Relaxed structures from a DFT study of interstitial F in amorphous In-Ga oxide (In:Ga = 1:1)

They can include metastable forms and reference structures, such as a clean host or a free molecule. Learned potentials proposed many of the starting structures, and made any amorphous part.

A periodic cell (FGa36In36O108, charge -1), relaxed in r2SCAN:
181
Lattice="13.2648 0 0 0 13.2648 0 0 0 13.2648" pbc="T T T"
Ga 10.259 4.765 0.02
In 3.818 0.237 0.076
Ga 6.921 3.237 0.346
O 8.075 4.713 0.318
In 3.263 3.363 0.362
O 1.143 3.693 0.525
O 7.69 11.93 0.645
O 8.027 1.848 0.746
Ga 7.051 6.175 0.794
In 7.55 9.707 0.814
O 8.13 7.674 0.932
O 11.887 8.251 0.891
In 12.605 2.478 0.951
O 9.612 9.927 0.985
O 5.292 3.238 1.135
O 10.501 2.997 1.204
In 4.178 10.018 1.349
Ga 10.389 11.591 1.333
O 4.516 12.037 1.334
O 3.276 5.201 1.444
O 2.857 1.473 1.459
In 0.594 8.454 1.535
O 4.063 7.999 1.558
O 1.861 10.184 1.638
In 0.755 12.162 1.603
O 10.385 5.572 1.767
Ga 6.299 12.175 1.854
In 10.111 7.706 1.961
O 9.949 13.259 1.996
O 13.022 0.715 2.054
O 12.027 11.413 2.377
In 1.341 4.763 2.495
O 6.387 5.806 2.498
O 6.554 10.447 2.531
O 0.655 6.686 2.554
O 6.435 0.489 2.706
In 8.375 1.239 2.717
O 12.696 3.671 2.772
Ga 10.529 3.999 2.845
In 4.842 4.245 2.916
Ga 2.58 1.662 3.242
O 2.829 3.471 3.351
O 10.583 9.26 3.371
In 11.47 0.088 3.47
O 1.718 12.231 3.492
O 9.044 3.011 3.592
In 4.207 7.579 3.575
O 4.152 9.853 3.582
O 0.224 9.215 3.684
O 8.982 7.335 3.824
Ga 7.241 6.667 3.884
In 2.131 10.17 3.907
Ga 12.018 10.306 3.951
O 5.907 3.01 4.343
O 4.261 5.622 4.372
O 6.1 7.994 4.361
F 10.013 11.916 4.439
O 3.677 0.905 4.484
O 1.077 1.638 4.619
In 0.379 7.143 4.587
In 6.047 10.125 4.602
In 5.75 0.888 4.653
O 11.254 1.687 4.742
O 10.904 4.356 4.67
O 2.423 7.911 4.652
O 1.13 5.125 4.786
O 8.33 0.801 4.88
In 12.778 3.269 4.855
Ga 9.635 9.031 4.892
O 12.582 12.037 4.919
Ga 0.854 13.04 4.888
O 7.698 5.469 5.204
O 6.21 12.161 5.178
Ga 9.503 2.279 5.338
In 9.862 6.001 5.348
O 11.758 7.002 5.347
O 8.161 10.053 5.424
Ga 2.866 5.185 5.487
Ga 6.775 3.96 5.639
O 11.389 9.797 5.747
In 8.235 12.203 5.865
O 2.255 10.128 5.991
In 2.73 1.614 6.257
O 7.966 2.864 6.491
O 9.532 7.945 6.464
Ga 2.547 8.311 6.539
O 1.738 13.047 6.499
O 2.683 3.699 6.6
O 5.824 9.328 6.743
O 3.37 6.544 6.773
O 4.734 1.547 6.911
O 0.809 7.727 6.949
In 11.673 11.457 6.908
O 12.854 3.819 6.953
O 5.606 4.422 7.055
In 11.633 8.061 7.125
Ga 2.196 11.427 7.237
O 10.272 2.369 7.271
O 9.938 5.249 7.296
In 7.781 8.815 7.264
O 9.752 12.32 7.315
O 12.138 0.147 7.356
In 5.218 6.409 7.637
O 3.946 11.706 7.73
Ga 1.231 3.739 7.811
Ga 11.158 3.943 7.754
O 7.2 6.862 7.899
O 7.018 12.243 7.853
Ga 4.832 10.124 8.009
Ga 5.007 3.022 8.054
O 3.412 8.903 8.128
O 0.575 11.253 8.125
Ga 10.519 0.705 8.164
In 5.309 13.248 8.23
O 1.513 1.968 8.259
Ga 8.149 2.432 8.303
Ga 8.606 5.775 8.503
Ga 0.83 6.799 8.563
O 12.281 6.783 8.648
O 11.505 9.706 8.551
O 8.41 10.048 8.749
In 0.208 0.172 8.864
O 6.387 2.115 8.934
O 1.73 5.204 8.875
O 8.834 0.856 9.008
Ga 8.368 12.102 9.125
O 8.372 4.052 9.24
O 3.868 3.433 9.477
O 11.411 4.171 9.545
O 9.584 7.009 9.481
O 4.767 6.117 9.678
Ga 9.982 9.878 9.652
In 0.049 10.006 9.746
O 4.24 0.663 9.803
O 11.619 1.026 9.768
O 5.078 10.106 9.845
O 1.402 7.994 9.875
O 10.03 11.711 9.961
Ga 3.266 5.099 10.065
O 1.672 0.075 10.253
In 2.472 1.942 10.256
In 3.269 9.034 10.256
In 11.354 6.101 10.388
O 12.836 11.86 10.732
O 7.33 11.677 10.829
In 5.509 1.78 10.946
O 0.724 2.997 10.939
O 7.516 5.923 10.912
O 1.874 10.409 10.873
In 11.806 2.754 10.989
Ga 8.104 4.193 11.114
Ga 8.733 7.391 11.139
O 7.045 8.339 11.056
O 0.034 5.982 11.239
Ga 5.811 6.879 11.186
Ga 6.376 10.084 11.15
O 12.523 8.81 11.292
O 9.675 9.056 11.273
In 11.036 12.859 11.392
Ga 1.289 12.041 11.459
Ga 0.642 7.649 11.596
O 4.165 7.818 11.584
O 6.679 3.221 11.754
O 2.686 5.007 11.819
O 9.626 3.402 11.884
O 9.118 0.398 12.025
O 3.612 2 12.086
Ga 0.707 4.469 12.093
O 10.093 6.285 12.082
Ga 7.509 12.821 12.32
O 5.836 0.364 12.45
O 11.532 1.36 12.606
O 12.08 4.134 12.66
In 11.121 9.479 12.692
O 5.619 6.146 12.908
O 5.807 9.995 12.94
O 11.335 11.542 13.004
Ga 9.669 1.849 13.089
O 1.62 7.719 13.092
O 1.856 12.552 13.102
In 3.533 6.705 13.26

A periodic cell (FGa36In36O108, charge -1), relaxed in HSE06:
181
Lattice="13.2648 0 0 0 13.2648 0 0 0 13.2648" pbc="T T T"
In 3.808 0.244 0.092
Ga 6.912 3.21 0.35
O 8.004 4.715 0.257
In 3.271 3.348 0.391
O 1.178 3.704 0.462
O 7.668 11.917 0.637
O 8.075 1.892 0.816
Ga 7.021 6.171 0.784
In 7.521 9.696 0.833
O 11.851 8.246 0.902
In 12.668 2.503 0.988
O 8.088 7.671 0.965
O 9.583 9.881 0.964
O 5.296 3.226 1.152
In 4.119 10.007 1.323
Ga 10.376 11.529 1.345
O 4.517 12.01 1.302
O 10.578 2.852 1.359
O 3.301 5.2 1.417
O 2.862 1.476 1.48
O 4.051 7.994 1.545
In 0.575 8.417 1.519
O 1.848 10.138 1.625
In 0.779 12.121 1.607
O 10.283 5.54 1.681
Ga 6.285 12.151 1.849
In 10.065 7.719 1.942
O 13.028 0.663 2.005
O 9.893 13.126 2.13
O 12.038 11.372 2.342
In 1.441 4.792 2.515
O 6.425 5.775 2.507
O 0.678 6.685 2.565
O 6.607 10.463 2.564
O 6.425 0.459 2.713
In 8.362 1.187 2.753
O 13.035 3.569 2.779
Ga 10.247 3.992 2.796
In 4.894 4.232 2.938
Ga 2.576 1.705 3.257
In 11.522 0.118 3.414
O 2.917 3.487 3.364
O 10.546 9.29 3.355
O 4.171 9.844 3.548
O 1.753 12.164 3.471
In 4.229 7.578 3.553
O 8.915 2.989 3.682
O 0.238 9.19 3.674
O 9.007 7.317 3.824
Ga 7.261 6.646 3.898
In 2.153 10.121 3.909
Ga 12.039 10.268 3.896
O 6.121 7.986 4.337
O 5.91 2.983 4.38
O 10.964 4.468 4.432
O 4.295 5.636 4.355
O 3.653 0.902 4.491
In 5.703 0.865 4.634
O 1.091 1.613 4.602
In 0.415 7.132 4.597
O 2.462 7.929 4.647
In 6.051 10.106 4.595
O 11.202 1.705 4.689
F 10.091 11.977 4.702
In 12.733 3.266 4.784
O 1.203 5.175 4.806
O 12.611 12.087 4.828
O 8.281 0.749 4.904
Ga 9.627 9.035 4.886
Ga 0.928 13.014 4.851
O 7.739 5.437 5.197
O 6.142 12.144 5.193
In 9.931 6.009 5.337
Ga 9.451 2.175 5.395
O 11.798 7.036 5.374
O 8.167 10.066 5.435
Ga 2.921 5.197 5.496
Ga 6.815 3.93 5.65
O 11.409 9.817 5.71
O 2.281 10.13 5.986
In 8.102 12.202 5.95
In 2.704 1.609 6.266
O 9.559 7.957 6.452
Ga 2.583 8.319 6.54
O 1.752 13.025 6.481
O 7.957 2.817 6.553
O 2.707 3.695 6.595
In 11.41 11.626 6.601
O 3.431 6.561 6.762
O 5.868 9.339 6.756
O 4.691 1.539 6.936
O 12.844 3.804 6.885
O 0.848 7.744 6.94
O 5.629 4.406 7.058
In 11.669 8.133 7.119
O 10.305 2.321 7.245
O 9.937 5.177 7.246
Ga 2.241 11.42 7.239
In 7.809 8.799 7.274
O 12.079 0.08 7.414
O 9.629 12.394 7.366
In 5.249 6.382 7.649
Ga 11.171 3.892 7.739
O 3.99 11.699 7.71
Ga 1.223 3.736 7.763
O 7.225 6.839 7.864
O 6.971 12.282 7.911
Ga 4.964 3.026 8.044
Ga 4.865 10.124 8.018
O 3.438 8.917 8.131
Ga 10.495 0.72 8.25
O 1.489 1.967 8.238
In 5.253 0.001 8.263
O 0.75 11.293 8.268
Ga 8.081 2.437 8.379
Ga 8.617 5.728 8.459
Ga 0.837 6.817 8.543
O 12.29 6.791 8.601
O 11.527 9.706 8.564
O 8.434 10.071 8.719
O 1.719 5.212 8.827
In 0.198 0.085 8.874
O 6.325 2.123 8.961
O 8.812 0.898 9.083
Ga 8.342 12.124 9.158
O 8.363 4.057 9.287
O 9.576 6.968 9.428
O 3.834 3.446 9.465
O 11.41 4.144 9.529
Ga 10.009 9.933 9.624
O 4.769 6.12 9.669
O 4.195 0.669 9.835
O 11.628 1.03 9.795
In 0.04 10.035 9.759
O 1.403 7.996 9.867
O 5.066 10.139 9.858
Ga 3.249 5.122 10.031
O 10.009 11.752 9.982
In 2.444 1.966 10.248
In 3.253 9.07 10.247
O 1.587 0.149 10.338
In 11.356 6.098 10.308
O 12.822 11.861 10.775
O 0.722 3.053 10.904
O 7.502 5.955 10.93
O 1.865 10.401 10.933
O 7.322 11.692 10.851
In 5.469 1.785 10.965
In 11.853 2.758 10.999
O 7.035 8.365 11.018
Ga 8.725 7.413 11.059
Ga 8.088 4.237 11.188
O 13.258 5.991 11.232
Ga 5.795 6.912 11.182
O 9.696 9.048 11.214
Ga 6.358 10.101 11.164
O 12.546 8.841 11.313
In 11.029 12.878 11.425
Ga 1.287 12.044 11.478
Ga 0.637 7.649 11.575
O 4.143 7.837 11.558
O 6.701 3.173 11.757
O 2.67 5.068 11.774
O 9.642 3.455 11.948
O 10.116 6.324 12.006
O 9.127 0.428 12.089
O 3.595 2.011 12.098
Ga 0.74 4.503 12.073
Ga 7.514 12.842 12.335
O 5.834 0.385 12.465
O 11.547 1.395 12.614
O 12.083 4.139 12.692
In 11.101 9.455 12.67
O 5.594 6.188 12.9
O 5.798 9.973 12.951
O 11.26 11.515 12.995
Ga 9.705 1.893 13.129
O 1.591 7.683 13.086
O 1.877 12.526 13.125
Ga 10.342 4.853 13.187
In 3.518 6.713 13.236
